Relaxed crystal structures

In2TeSe (R3m), relaxed in r2SCAN+rVV10:
{"group": "R3m", "cell": {"a": 4.171, "c": 25.948}, "sites": [["In", "3a", 0, 0, 0], ["In", "3a", 0, 0, 0.1072], ["Te", "3a", 0, 0, 0.8297], ["Se", "3a", 0, 0, 0.6208]]}

TeSe2 (C2), relaxed in r2SCAN+rVV10:
{"group": "C2", "cell": {"a": 7.6, "b": 4.257, "c": 5.345, "beta": 88.89}, "sites": [["Te", "2a", 0, 0.25, 0], ["Se", "4c", 0.1157, 0.8672, 0.3401]]}

TeSe2 (P-3m1), relaxed in r2SCAN+rVV10:
{"group": "P-3m1", "cell": {"a": 3.944, "c": 6.107}, "sites": [["Te", "1a", 0, 0, 0], ["Se", "2d", "1/3", "2/3", 0.2727]]}

CdMo3Se4 (P-1), relaxed in r2SCAN:
{"group": "P-1", "cell": {"a": 6.9, "b": 6.982, "c": 7.034, "alpha": 95.51, "beta": 89.83, "gamma": 94.76}, "sites": [["Cd", "1a", 0, 0, 0], ["Cd", "1d", 0.5, 0, 0], ["Mo", "2i", 0.2389, 0.4226, 0.5515], ["Mo", "2i", 0.4275, 0.5479, 0.2485], ["Mo", "2i", 0.5512, 0.2468, 0.4126], ["Se", "2i", 0.3471, 0.1242, 0.6992], ["Se", "2i", 0.1352, 0.7188, 0.3846], ["Se", "2i", 0.7324, 0.3749, 0.1131], ["Se", "2i", 0.2257, 0.2254, 0.2253]]}

TeSe2 (P-3), relaxed in r2SCAN+rVV10:
{"group": "P-3", "cell": {"a": 6.882, "c": 6.083}, "sites": [["Te", "1a", 0, 0, 0], ["Te", "2d", "1/3", "2/3", 0.0194], ["Se", "6g", 0.0194, 0.3407, 0.2732]]}

TeSe2 (R-3m), relaxed in r2SCAN+rVV10:
{"group": "R-3m", "cell": {"a": 3.937, "c": 18.792}, "sites": [["Te", "3a", 0, 0, 0], ["Se", "6c", 0, 0, 0.2448]]}

TeSe2 (P-1), relaxed in r2SCAN:
{"group": "P-1", "cell": {"a": 6.951, "b": 6.955, "c": 6.96, "alpha": 100.43, "beta": 69.2, "gamma": 119.99}, "sites": [["Te", "1a", 0, 0, 0], ["Te", "2i", 0.3229, 0.6668, 0.029], ["Se", "2i", 0.9398, 0.3437, 0.2541], ["Se", "2i", 0.5673, 0.6895, 0.2561], ["Se", "2i", 0.2214, 0.9705, 0.2554]]}

TeSe2 (R-3), relaxed in r2SCAN:
{"group": "R-3", "cell": {"a": 6.904, "c": 19.324}, "sites": [["Te", "3a", 0, 0, 0], ["Te", "6c", 0, 0, 0.3414], ["Se", "18f", 0.0192, 0.3398, 0.086]]}

TeSe2 (P-1), relaxed in r2SCAN+rVV10:
{"group": "P-1", "cell": {"a": 6.859, "b": 6.861, "c": 6.683, "alpha": 100.1, "beta": 69.53, "gamma": 119.99}, "sites": [["Te", "1a", 0, 0, 0], ["Te", "2i", 0.3273, 0.6667, 0.0176], ["Se", "2i", 0.9289, 0.3409, 0.2642], ["Se", "2i", 0.5688, 0.6793, 0.2668], ["Se", "2i", 0.2305, 0.9806, 0.2656]]}
